Relaxed structures from a DFT study of W(CO)6 adsorbed on bare Cu(111)

They can include metastable forms and reference structures, such as a clean host or a free molecule. Learned potentials proposed many of the starting structures, and made any amorphous part.

A slab (C6Cu64O6W), relaxed in r2SCAN+rVV10 with the first 32 atoms held:
77
Lattice="10.07 0 0 -5.035 8.7209 0 0 0 27" pbc="T T F"
Cu 0 1.454 5
Cu 2.518 1.454 5
Cu 5.035 1.454 5
Cu 7.553 1.454 5
Cu -1.259 3.634 5
Cu 1.259 3.634 5
Cu 3.776 3.634 5
Cu 6.294 3.634 5
Cu -2.518 5.814 5
Cu 0 5.814 5
Cu 2.518 5.814 5
Cu 5.035 5.814 5
Cu -3.776 7.994 5
Cu -1.259 7.994 5
Cu 1.259 7.994 5
Cu 3.776 7.994 5
Cu 1.259 0.727 7.056
Cu 3.776 0.727 7.056
Cu 6.294 0.727 7.056
Cu 8.811 0.727 7.056
Cu 0 2.907 7.056
Cu 2.518 2.907 7.056
Cu 5.035 2.907 7.056
Cu 7.553 2.907 7.056
Cu -1.259 5.087 7.056
Cu 1.259 5.087 7.056
Cu 3.776 5.087 7.056
Cu 6.294 5.087 7.056
Cu -2.518 7.267 7.056
Cu 0 7.267 7.056
Cu 2.518 7.267 7.056
Cu 5.035 7.267 7.056
Cu 2.464 0.031 9.148
Cu 4.984 0.018 9.094
Cu 7.514 0.025 9.082
Cu 10.052 0.013 9.121
Cu 1.238 2.189 9.121
Cu 3.724 2.196 9.116
Cu 6.256 2.202 9.08
Cu 8.783 2.196 9.096
Cu -0.041 4.381 9.082
Cu 2.486 4.377 9.097
Cu 4.996 4.383 9.104
Cu 7.515 4.383 9.08
Cu -1.3 6.576 9.094
Cu 1.221 6.562 9.086
Cu 3.747 6.56 9.097
Cu 6.254 6.578 9.116
Cu -0.059 1.488 11.139
Cu 5.019 1.47 11.091
Cu 7.504 1.483 11.121
Cu -1.309 3.661 11.121
Cu 1.18 3.683 11.093
Cu 3.732 3.684 11.129
Cu 6.262 3.652 11.099
Cu -2.54 5.82 11.091
Cu -0.048 5.84 11.114
Cu 4.969 5.828 11.129
Cu 2.45 5.853 11.106
Cu 1.212 8.022 11.114
Cu 3.694 8.037 11.093
Cu -1.299 8.018 11.158
Cu 2.47 1.488 11.268
Cu -3.83 8.018 11.268
C 2.917 2.147 13.074
C -4.177 7.303 13.075
O 3.43 3.152 13.425
O 5.278 6.356 13.426
W 1.992 0.304 13.873
C -1.258 7.996 13.903
C 0.221 1.325 14.08
O -0.287 7.436 14.145
O -0.745 1.883 14.338
C 2.7 1.35 15.419
C -3.591 7.888 15.42
O 3.092 1.93 16.324
O -3.894 7.258 16.325

A slab (C6Cu64O6W), relaxed in r2SCAN+rVV10 with the first 32 atoms held:
77
Lattice="10.07 0 0 -5.035 8.7209 0 0 0 27" pbc="T T F"
Cu 0 1.454 5
Cu 2.518 1.454 5
Cu 5.035 1.454 5
Cu 7.553 1.454 5
Cu -1.259 3.634 5
Cu 1.259 3.634 5
Cu 3.776 3.634 5
Cu 6.294 3.634 5
Cu -2.518 5.814 5
Cu 0 5.814 5
Cu 2.518 5.814 5
Cu 5.035 5.814 5
Cu -3.776 7.994 5
Cu -1.259 7.994 5
Cu 1.259 7.994 5
Cu 3.776 7.994 5
Cu 1.259 0.727 7.056
Cu 3.776 0.727 7.056
Cu 6.294 0.727 7.056
Cu 8.811 0.727 7.056
Cu 0 2.907 7.056
Cu 2.518 2.907 7.056
Cu 5.035 2.907 7.056
Cu 7.553 2.907 7.056
Cu -1.259 5.087 7.056
Cu 1.259 5.087 7.056
Cu 3.776 5.087 7.056
Cu 6.294 5.087 7.056
Cu -2.518 7.267 7.056
Cu 0 7.267 7.056
Cu 2.518 7.267 7.056
Cu 5.035 7.267 7.056
Cu 2.477 0.023 9.098
Cu 4.996 0.022 9.095
Cu 7.513 0.023 9.095
Cu 10.031 0.023 9.099
Cu 1.219 2.203 9.096
Cu 3.737 2.203 9.096
Cu 6.254 2.204 9.099
Cu 8.771 2.203 9.095
Cu -0.04 4.385 9.098
Cu 2.477 4.384 9.096
Cu 4.996 4.383 9.098
Cu 7.512 4.383 9.098
Cu -1.298 6.563 9.098
Cu 1.218 6.563 9.099
Cu 3.737 6.564 9.095
Cu 6.254 6.565 9.098
Cu -0.051 1.485 11.123
Cu 2.468 1.484 11.124
Cu 4.983 1.48 11.123
Cu 7.504 1.481 11.124
Cu -1.309 3.662 11.123
Cu 1.209 3.661 11.124
Cu 3.725 3.663 11.124
Cu 6.244 3.663 11.132
Cu -2.568 5.843 11.127
Cu -0.051 5.843 11.131
Cu 2.47 5.843 11.123
Cu 4.984 5.844 11.123
Cu -3.826 8.023 11.131
Cu -1.308 8.024 11.123
Cu 1.209 8.025 11.124
Cu 3.724 8.022 11.124
O 6.156 3.516 14.179
O 0.119 5.827 14.181
O -3.897 8.168 14.179
C 6.648 4.365 14.768
C -0.863 5.83 14.77
C -3.41 7.316 14.767
W -2.567 5.837 15.906
C -1.743 4.386 17.095
C 5.829 5.85 17.087
C -1.727 7.282 17.091
O 4.895 5.858 17.745
O -1.284 3.576 17.757
O -1.259 8.088 17.751

A slab (C6Cu64O6W), relaxed in r2SCAN+rVV10 with the first 32 atoms held:
77
Lattice="10.07 0 0 -5.035 8.7209 0 0 0 27" pbc="T T F"
Cu 0 1.454 5
Cu 2.518 1.454 5
Cu 5.035 1.454 5
Cu 7.553 1.454 5
Cu -1.259 3.634 5
Cu 1.259 3.634 5
Cu 3.776 3.634 5
Cu 6.294 3.634 5
Cu -2.518 5.814 5
Cu 0 5.814 5
Cu 2.518 5.814 5
Cu 5.035 5.814 5
Cu -3.776 7.994 5
Cu -1.259 7.994 5
Cu 1.259 7.994 5
Cu 3.776 7.994 5
Cu 1.259 0.727 7.056
Cu 3.776 0.727 7.056
Cu 6.294 0.727 7.056
Cu 8.811 0.727 7.056
Cu 0 2.907 7.056
Cu 2.518 2.907 7.056
Cu 5.035 2.907 7.056
Cu 7.553 2.907 7.056
Cu -1.259 5.087 7.056
Cu 1.259 5.087 7.056
Cu 3.776 5.087 7.056
Cu 6.294 5.087 7.056
Cu -2.518 7.267 7.056
Cu 0 7.267 7.056
Cu 2.518 7.267 7.056
Cu 5.035 7.267 7.056
Cu 2.479 0.022 9.096
Cu 4.998 0.023 9.096
Cu 7.516 0.022 9.095
Cu 10.033 0.022 9.096
Cu 1.22 2.201 9.096
Cu 3.739 2.2 9.1
Cu 6.256 2.2 9.099
Cu 8.775 2.201 9.096
Cu -0.038 4.381 9.095
Cu 2.479 4.383 9.099
Cu 4.997 4.382 9.097
Cu 7.516 4.383 9.099
Cu -1.298 6.561 9.096
Cu 1.223 6.561 9.095
Cu 3.737 6.562 9.099
Cu 6.257 6.562 9.1
Cu -0.047 1.48 11.131
Cu 2.467 1.48 11.127
Cu 4.988 1.479 11.134
Cu 7.508 1.479 11.127
Cu -1.304 3.659 11.127
Cu 1.209 3.659 11.126
Cu 3.728 3.66 11.124
Cu 6.247 3.66 11.123
Cu -2.564 5.841 11.134
Cu -0.047 5.841 11.12
Cu 2.469 5.841 11.134
Cu 4.987 5.841 11.124
Cu -3.824 8.024 11.127
Cu -1.306 8.021 11.119
Cu 1.212 8.021 11.12
Cu 3.729 8.024 11.126
O 4.987 1.215 14.109
O -2.418 5.905 14.099
O 2.26 5.867 14.113
C 4.979 0.225 14.682
C -1.558 6.393 14.676
C 1.405 6.368 14.685
W -0.073 7.234 15.809
C -0.092 5.564 16.996
C -1.515 8.079 16.995
C 1.375 8.055 17.004
O -0.104 4.636 17.662
O -2.316 8.547 17.661
O 2.18 8.511 17.674

A slab (C6Cu64O6W), relaxed in r2SCAN+rVV10 with the first 32 atoms held:
77
Lattice="10.07 0 0 -5.035 8.7209 0 0 0 27" pbc="T T F"
Cu 0 1.454 5
Cu 2.518 1.454 5
Cu 5.035 1.454 5
Cu 7.553 1.454 5
Cu -1.259 3.634 5
Cu 1.259 3.634 5
Cu 3.776 3.634 5
Cu 6.294 3.634 5
Cu -2.518 5.814 5
Cu 0 5.814 5
Cu 2.518 5.814 5
Cu 5.035 5.814 5
Cu -3.776 7.994 5
Cu -1.259 7.994 5
Cu 1.259 7.994 5
Cu 3.776 7.994 5
Cu 1.259 0.727 7.056
Cu 3.776 0.727 7.056
Cu 6.294 0.727 7.056
Cu 8.811 0.727 7.056
Cu 0 2.907 7.056
Cu 2.518 2.907 7.056
Cu 5.035 2.907 7.056
Cu 7.553 2.907 7.056
Cu -1.259 5.087 7.056
Cu 1.259 5.087 7.056
Cu 3.776 5.087 7.056
Cu 6.294 5.087 7.056
Cu -2.518 7.267 7.056
Cu 0 7.267 7.056
Cu 2.518 7.267 7.056
Cu 5.035 7.267 7.056
Cu 2.461 0.019 9.119
Cu 5.002 0.023 9.092
Cu 7.539 0.022 9.121
Cu 10.037 0.023 9.097
Cu 1.225 2.21 9.108
Cu 3.736 2.192 9.095
Cu 6.267 2.189 9.1
Cu 8.783 2.208 9.107
Cu -0.033 4.372 9.123
Cu 2.468 4.369 9.113
Cu 4.998 4.394 9.098
Cu 7.534 4.368 9.115
Cu -1.291 6.563 9.091
Cu 1.227 6.561 9.088
Cu 3.748 6.556 9.076
Cu 6.257 6.558 9.073
Cu -0.043 1.459 11.139
Cu 2.468 1.485 11.146
Cu 4.99 1.477 11.133
Cu 3.744 3.645 11.109
Cu 6.232 3.648 11.108
Cu -2.55 5.846 11.095
Cu 2.463 5.845 11.089
Cu -0.04 5.867 11.103
Cu -1.301 8.028 11.126
Cu 1.213 8.03 11.127
Cu 7.519 1.485 11.15
Cu -1.314 3.67 11.219
Cu 1.223 3.667 11.219
Cu 4.984 5.813 11.16
Cu -3.819 8.003 11.166
Cu 3.726 7.999 11.166
C 5.045 7.188 12.581
W -0.065 2.832 13.514
C 1.412 4.244 13.6
C -1.516 4.269 13.576
O 5.004 7.243 13.743
C 1.384 1.422 13.891
C 8.558 1.421 13.895
O 2.218 5.019 13.892
O -2.304 5.069 13.853
O 2.18 0.683 14.26
O 7.773 0.672 14.267
C -0.078 3.086 15.489
O -0.087 3.256 16.621

A slab (C6Cu64O6W), relaxed in r2SCAN+rVV10 with the first 32 atoms held:
77
Lattice="10.07 0 0 -5.035 8.7209 0 0 0 27" pbc="T T F"
Cu 0 1.454 5
Cu 2.518 1.454 5
Cu 5.035 1.454 5
Cu 7.553 1.454 5
Cu -1.259 3.634 5
Cu 1.259 3.634 5
Cu 3.776 3.634 5
Cu 6.294 3.634 5
Cu -2.518 5.814 5
Cu 0 5.814 5
Cu 2.518 5.814 5
Cu 5.035 5.814 5
Cu -3.776 7.994 5
Cu -1.259 7.994 5
Cu 1.259 7.994 5
Cu 3.776 7.994 5
Cu 1.259 0.727 7.056
Cu 3.776 0.727 7.056
Cu 6.294 0.727 7.056
Cu 8.811 0.727 7.056
Cu 0 2.907 7.056
Cu 2.518 2.907 7.056
Cu 5.035 2.907 7.056
Cu 7.553 2.907 7.056
Cu -1.259 5.087 7.056
Cu 1.259 5.087 7.056
Cu 3.776 5.087 7.056
Cu 6.294 5.087 7.056
Cu -2.518 7.267 7.056
Cu 0 7.267 7.056
Cu 2.518 7.267 7.056
Cu 5.035 7.267 7.056
Cu 2.484 0.033 9.077
Cu 5.004 0.019 9.081
Cu 7.516 0.014 9.116
Cu 10.034 0.021 9.078
Cu 1.22 2.209 9.087
Cu 3.743 2.211 9.089
Cu 6.279 2.18 9.118
Cu 8.756 2.185 9.117
Cu -0.037 4.379 9.088
Cu 2.48 4.418 9.136
Cu 5.004 4.376 9.089
Cu 7.515 4.386 9.11
Cu -1.307 6.552 9.116
Cu 1.228 6.562 9.102
Cu 3.738 6.563 9.095
Cu 6.273 6.551 9.114
Cu -0.023 1.499 11.11
Cu 2.469 1.506 11.116
Cu 4.961 1.499 11.108
Cu -1.295 3.625 11.114
Cu 6.234 3.626 11.11
Cu 1.214 3.67 11.125
Cu 3.724 3.672 11.127
Cu -0.042 5.816 11.096
Cu 4.981 5.819 11.095
Cu -3.797 8.046 11.084
Cu -1.335 8.045 11.084
Cu 1.138 8.026 11.128
Cu 3.802 8.024 11.113
Cu -2.566 5.825 11.225
Cu 7.507 1.412 11.273
Cu 2.472 5.907 11.271
C -2.567 5.649 13.051
W 2.485 8.032 13.435
C 0.449 8.04 13.606
C 7.497 1.353 13.686
C 2.509 5.992 13.714
C 4.517 8.062 13.655
O -0.668 8.058 13.898
O -4.443 8.088 13.966
O 7.481 2.431 14.1
O 2.527 4.917 14.13
O -2.563 5.542 14.183
C 2.463 8.043 15.428
O 2.449 8.052 16.572

A slab (C6Cu64O6W), relaxed in r2SCAN+rVV10 with the first 32 atoms held:
77
Lattice="10.07 0 0 -5.035 8.7209 0 0 0 27" pbc="T T F"
Cu 0 1.454 5
Cu 2.518 1.454 5
Cu 5.035 1.454 5
Cu 7.553 1.454 5
Cu -1.259 3.634 5
Cu 1.259 3.634 5
Cu 3.776 3.634 5
Cu 6.294 3.634 5
Cu -2.518 5.814 5
Cu 0 5.814 5
Cu 2.518 5.814 5
Cu 5.035 5.814 5
Cu -3.776 7.994 5
Cu -1.259 7.994 5
Cu 1.259 7.994 5
Cu 3.776 7.994 5
Cu 1.259 0.727 7.056
Cu 3.776 0.727 7.056
Cu 6.294 0.727 7.056
Cu 8.811 0.727 7.056
Cu 0 2.907 7.056
Cu 2.518 2.907 7.056
Cu 5.035 2.907 7.056
Cu 7.553 2.907 7.056
Cu -1.259 5.087 7.056
Cu 1.259 5.087 7.056
Cu 3.776 5.087 7.056
Cu 6.294 5.087 7.056
Cu -2.518 7.267 7.056
Cu 0 7.267 7.056
Cu 2.518 7.267 7.056
Cu 5.035 7.267 7.056
Cu 2.478 0.023 9.12
Cu 5.003 0.017 9.089
Cu 7.527 0.038 9.121
Cu 10.046 0.018 9.11
Cu 1.231 2.192 9.111
Cu 3.728 2.197 9.112
Cu 6.262 2.202 9.079
Cu 8.785 2.196 9.094
Cu -0.045 4.363 9.122
Cu 2.472 4.378 9.101
Cu 5.013 4.374 9.097
Cu 7.519 4.378 9.08
Cu -1.289 6.56 9.089
Cu 1.228 6.559 9.087
Cu 3.738 6.571 9.101
Cu 6.256 6.575 9.113
Cu -0.057 1.486 11.148
Cu 4.994 1.466 11.089
Cu 3.728 3.682 11.108
Cu -2.549 5.845 11.09
Cu -0.032 5.838 11.127
Cu 2.47 5.841 11.137
Cu 4.97 5.833 11.109
Cu -1.28 8.007 11.102
Cu 1.222 8.01 11.127
Cu 2.491 1.483 11.212
Cu 7.486 1.485 11.172
Cu 1.214 3.648 11.155
Cu -1.319 3.676 11.172
Cu 6.229 3.673 11.163
Cu -3.815 8.006 11.215
Cu 3.739 8.024 11.152
C 7.465 2.946 12.583
W 1.143 0.807 13.515
C 3.112 1.355 13.572
C -3.388 7.548 13.581
O 7.46 2.958 13.747
C 9.27 0.262 13.911
O 4.196 1.646 13.851
C 0.638 2.763 13.902
O -3.103 6.463 13.863
O 0.382 3.814 14.28
O 3.198 8.674 14.29
C 1.383 0.681 15.487
O 1.544 0.598 16.618

A slab (C6Cu64O6W), relaxed in rev-vdW-DF2 with the first 32 atoms held:
77
Lattice="10.204 0 0 -5.102 8.8369 0 0 0 27.3591" pbc="T T F"
Cu 0 1.473 5.066
Cu 2.551 1.473 5.066
Cu 5.102 1.473 5.066
Cu 7.653 1.473 5.066
Cu -1.276 3.682 5.066
Cu 1.276 3.682 5.066
Cu 3.826 3.682 5.066
Cu 6.378 3.682 5.066
Cu -2.551 5.891 5.066
Cu 0 5.891 5.066
Cu 2.551 5.891 5.066
Cu 5.102 5.891 5.066
Cu -3.826 8.1 5.066
Cu -1.276 8.1 5.066
Cu 1.276 8.1 5.066
Cu 3.826 8.1 5.066
Cu 1.276 0.737 7.15
Cu 3.826 0.737 7.15
Cu 6.378 0.737 7.15
Cu 8.928 0.737 7.15
Cu 0 2.946 7.15
Cu 2.551 2.946 7.15
Cu 5.102 2.946 7.15
Cu 7.653 2.946 7.15
Cu -1.276 5.155 7.15
Cu 1.276 5.155 7.15
Cu 3.826 5.155 7.15
Cu 6.378 5.155 7.15
Cu -2.551 7.364 7.15
Cu 0 7.364 7.15
Cu 2.552 7.364 7.15
Cu 5.102 7.364 7.15
Cu 5.055 0.016 9.208
Cu 7.618 0.025 9.2
Cu 10.192 0.01 9.243
Cu 1.261 2.215 9.244
Cu 3.773 2.218 9.236
Cu 6.343 2.229 9.198
Cu 8.902 2.224 9.211
Cu -0.039 4.436 9.2
Cu 2.519 4.435 9.209
Cu 5.069 4.437 9.209
Cu 7.619 4.439 9.198
Cu 1.24 6.648 9.204
Cu 3.796 6.647 9.209
Cu -1.313 6.66 9.209
Cu 6.343 6.669 9.236
Cu 2.497 0.031 9.277
Cu 5.088 1.486 11.236
Cu 1.206 3.726 11.24
Cu 3.788 3.729 11.248
Cu 6.347 3.7 11.248
Cu -2.569 5.897 11.237
Cu 5.042 5.901 11.248
Cu 3.754 8.138 11.24
Cu -0.053 1.504 11.276
Cu 7.61 1.5 11.269
Cu -1.32 3.705 11.269
Cu -0.041 5.913 11.26
Cu 2.492 5.926 11.254
Cu -1.307 8.119 11.291
Cu 1.236 8.125 11.26
Cu 2.509 1.5 11.455
Cu -3.87 8.123 11.454
C 2.936 2.13 13.327
C -4.203 7.438 13.326
O 3.445 3.15 13.649
O 5.37 6.489 13.649
W 2.036 0.297 14.133
C -1.272 8.107 14.145
C 0.259 1.316 14.351
O -0.29 7.545 14.37
O -0.716 1.875 14.606
C 2.754 1.334 15.694
C -3.592 7.985 15.691
O 3.148 1.9 16.616
O -3.875 7.353 16.613

A slab (C6Cu64O6W), relaxed in vdW-DF2 with the first 32 atoms held:
77
Lattice="10.6168 0 0 -5.3084 9.1944 0 0 0 28.4661" pbc="T T F"
Cu 0 1.533 5.271
Cu 2.655 1.533 5.271
Cu 5.308 1.533 5.271
Cu 7.963 1.533 5.271
Cu -1.327 3.831 5.271
Cu 1.327 3.831 5.271
Cu 3.981 3.831 5.271
Cu 6.636 3.831 5.271
Cu -2.655 6.13 5.271
Cu 0 6.13 5.271
Cu 2.655 6.13 5.271
Cu 5.308 6.13 5.271
Cu -3.981 8.428 5.271
Cu -1.327 8.428 5.271
Cu 1.327 8.428 5.271
Cu 3.981 8.428 5.271
Cu 1.327 0.766 7.439
Cu 3.981 0.766 7.439
Cu 6.636 0.766 7.439
Cu 9.289 0.766 7.439
Cu 0 3.065 7.439
Cu 2.655 3.065 7.439
Cu 5.308 3.065 7.439
Cu 7.963 3.065 7.439
Cu -1.327 5.363 7.439
Cu 1.327 5.363 7.439
Cu 3.981 5.363 7.439
Cu 6.636 5.363 7.439
Cu -2.655 7.662 7.439
Cu 0 7.662 7.439
Cu 2.655 7.662 7.439
Cu 5.308 7.662 7.439
Cu 2.633 0.014 9.585
Cu 5.287 0.014 9.589
Cu 7.94 0.014 9.587
Cu 10.594 0.014 9.586
Cu 1.304 2.313 9.588
Cu 3.96 2.312 9.587
Cu 6.614 2.312 9.587
Cu 9.267 2.313 9.59
Cu -0.022 4.61 9.588
Cu 2.632 4.611 9.589
Cu 5.286 4.611 9.59
Cu 7.94 4.61 9.587
Cu -1.348 6.909 9.587
Cu 1.305 6.909 9.588
Cu 3.958 6.909 9.588
Cu 6.613 6.908 9.586
Cu -0.021 1.545 11.739
Cu 2.633 1.546 11.737
Cu 5.287 1.548 11.741
Cu 7.94 1.545 11.743
Cu -1.35 3.847 11.742
Cu 1.306 3.845 11.742
Cu 3.958 3.843 11.743
Cu 6.615 3.844 11.742
Cu -2.675 6.144 11.739
Cu -0.022 6.143 11.743
Cu 2.632 6.143 11.744
Cu 5.287 6.144 11.741
Cu -4.002 8.442 11.734
Cu -1.35 8.442 11.737
Cu 1.308 8.442 11.741
Cu 3.96 8.442 11.74
O 0.055 1.643 15.029
O 5.466 6.171 15.042
O -1.149 8.59 15.011
C -2.114 8.572 15.642
C 0.565 0.818 15.654
C 5.939 7.021 15.663
W -3.835 8.54 16.837
C 2.305 0.851 18.036
C -2.938 7.08 18.047
C 5.081 8.506 18.064
O 2.762 1.679 18.694
O -2.445 6.279 18.712
O 4.148 8.487 18.74

A slab (C6Cu64O6W), relaxed in rev-vdW-DF2 with the first 32 atoms held:
77
Lattice="10.204 0 0 -5.102 8.8369 0 0 0 27.3591" pbc="T T F"
Cu 0 1.473 5.066
Cu 2.551 1.473 5.066
Cu 5.102 1.473 5.066
Cu 7.653 1.473 5.066
Cu -1.276 3.682 5.066
Cu 1.276 3.682 5.066
Cu 3.826 3.682 5.066
Cu 6.378 3.682 5.066
Cu -2.551 5.891 5.066
Cu 0 5.891 5.066
Cu 2.551 5.891 5.066
Cu 5.102 5.891 5.066
Cu -3.826 8.1 5.066
Cu -1.276 8.1 5.066
Cu 1.276 8.1 5.066
Cu 3.826 8.1 5.066
Cu 1.276 0.737 7.15
Cu 3.826 0.737 7.15
Cu 6.378 0.737 7.15
Cu 8.928 0.737 7.15
Cu 0 2.946 7.15
Cu 2.551 2.946 7.15
Cu 5.102 2.946 7.15
Cu 7.653 2.946 7.15
Cu -1.276 5.155 7.15
Cu 1.276 5.155 7.15
Cu 3.826 5.155 7.15
Cu 6.378 5.155 7.15
Cu -2.551 7.364 7.15
Cu 0 7.364 7.15
Cu 2.552 7.364 7.15
Cu 5.102 7.364 7.15
Cu 2.512 0.021 9.242
Cu 5.071 0.013 9.206
Cu 7.629 0.036 9.239
Cu 10.182 0.018 9.231
Cu 1.249 2.217 9.232
Cu 3.776 2.222 9.231
Cu 6.349 2.228 9.195
Cu 8.907 2.221 9.217
Cu -0.046 4.42 9.238
Cu 2.508 4.434 9.217
Cu 5.082 4.428 9.215
Cu 7.62 4.43 9.195
Cu -1.303 6.646 9.206
Cu 1.247 6.643 9.206
Cu 3.79 6.656 9.219
Cu 6.34 6.66 9.227
Cu 5.059 1.48 11.226
Cu -2.579 5.917 11.224
Cu -0.047 1.5 11.309
Cu 7.588 1.497 11.318
Cu -1.331 3.722 11.319
Cu 1.235 3.698 11.29
Cu 3.778 3.721 11.257
Cu 6.31 3.717 11.312
Cu -0.03 5.912 11.276
Cu 2.508 5.915 11.285
Cu 5.041 5.906 11.256
Cu -1.296 8.11 11.254
Cu 1.241 8.113 11.275
Cu 3.796 8.128 11.297
Cu 2.522 1.492 11.376
Cu -3.86 8.102 11.363
C 7.572 2.983 12.729
W 1.138 0.767 13.699
C 3.112 1.322 13.819
C -3.437 7.623 13.811
O 7.559 2.988 13.901
C 9.393 0.212 14.077
O 4.19 1.618 14.136
C 0.632 2.728 14.081
O -3.144 6.542 14.12
O 0.379 3.784 14.474
O 3.251 8.738 14.472
C 1.316 0.655 15.684
O 1.431 0.58 16.83

A slab (C6Cu64O6W), relaxed in vdW-DF2 with the first 32 atoms held:
77
Lattice="10.6168 0 0 -5.3084 9.1944 0 0 0 28.4661" pbc="T T F"
Cu 0 1.533 5.271
Cu 2.655 1.533 5.271
Cu 5.308 1.533 5.271
Cu 7.963 1.533 5.271
Cu -1.327 3.831 5.271
Cu 1.327 3.831 5.271
Cu 3.981 3.831 5.271
Cu 6.636 3.831 5.271
Cu -2.655 6.13 5.271
Cu 0 6.13 5.271
Cu 2.655 6.13 5.271
Cu 5.308 6.13 5.271
Cu -3.981 8.428 5.271
Cu -1.327 8.428 5.271
Cu 1.327 8.428 5.271
Cu 3.981 8.428 5.271
Cu 1.327 0.766 7.439
Cu 3.981 0.766 7.439
Cu 6.636 0.766 7.439
Cu 9.289 0.766 7.439
Cu 0 3.065 7.439
Cu 2.655 3.065 7.439
Cu 5.308 3.065 7.439
Cu 7.963 3.065 7.439
Cu -1.327 5.363 7.439
Cu 1.327 5.363 7.439
Cu 3.981 5.363 7.439
Cu 6.636 5.363 7.439
Cu -2.655 7.662 7.439
Cu 0 7.662 7.439
Cu 2.655 7.662 7.439
Cu 5.308 7.662 7.439
Cu 2.617 0.019 9.609
Cu 5.285 0.015 9.563
Cu 7.944 0.01 9.573
Cu 10.604 0.021 9.602
Cu 1.3 2.303 9.608
Cu 3.925 2.297 9.614
Cu 6.601 2.341 9.611
Cu 9.285 2.299 9.593
Cu -0.021 4.614 9.562
Cu 2.631 4.612 9.564
Cu 5.304 4.596 9.61
Cu 7.904 4.598 9.601
Cu -1.35 6.913 9.563
Cu 1.304 6.913 9.575
Cu 3.957 6.917 9.575
Cu 6.607 6.933 9.599
Cu 5.259 1.514 11.69
Cu 7.934 1.52 11.686
Cu 3.913 3.849 11.694
Cu -1.327 3.865 11.664
Cu 1.304 3.876 11.699
Cu -2.656 6.161 11.668
Cu -0.015 6.154 11.727
Cu 2.627 6.153 11.731
Cu 5.258 6.161 11.692
Cu -1.33 8.435 11.698
Cu 1.305 8.44 11.729
Cu 3.961 8.449 11.727
Cu -0.041 1.555 11.836
Cu -4.01 8.436 11.834
Cu 2.583 1.525 11.861
Cu 6.605 3.842 11.9
C 6.633 3.857 13.831
W 0.998 0.632 14.447
C 2.812 1.663 14.587
C -0.065 2.425 14.617
C -3.309 8 14.606
C 4.496 8.797 14.705
O -2.784 6.994 14.845
O 3.793 2.219 14.864
O -0.663 3.388 14.861
O 6.652 3.872 14.972
O 3.526 8.246 15.013
C 1.059 0.663 16.472
O 1.1 0.683 17.629
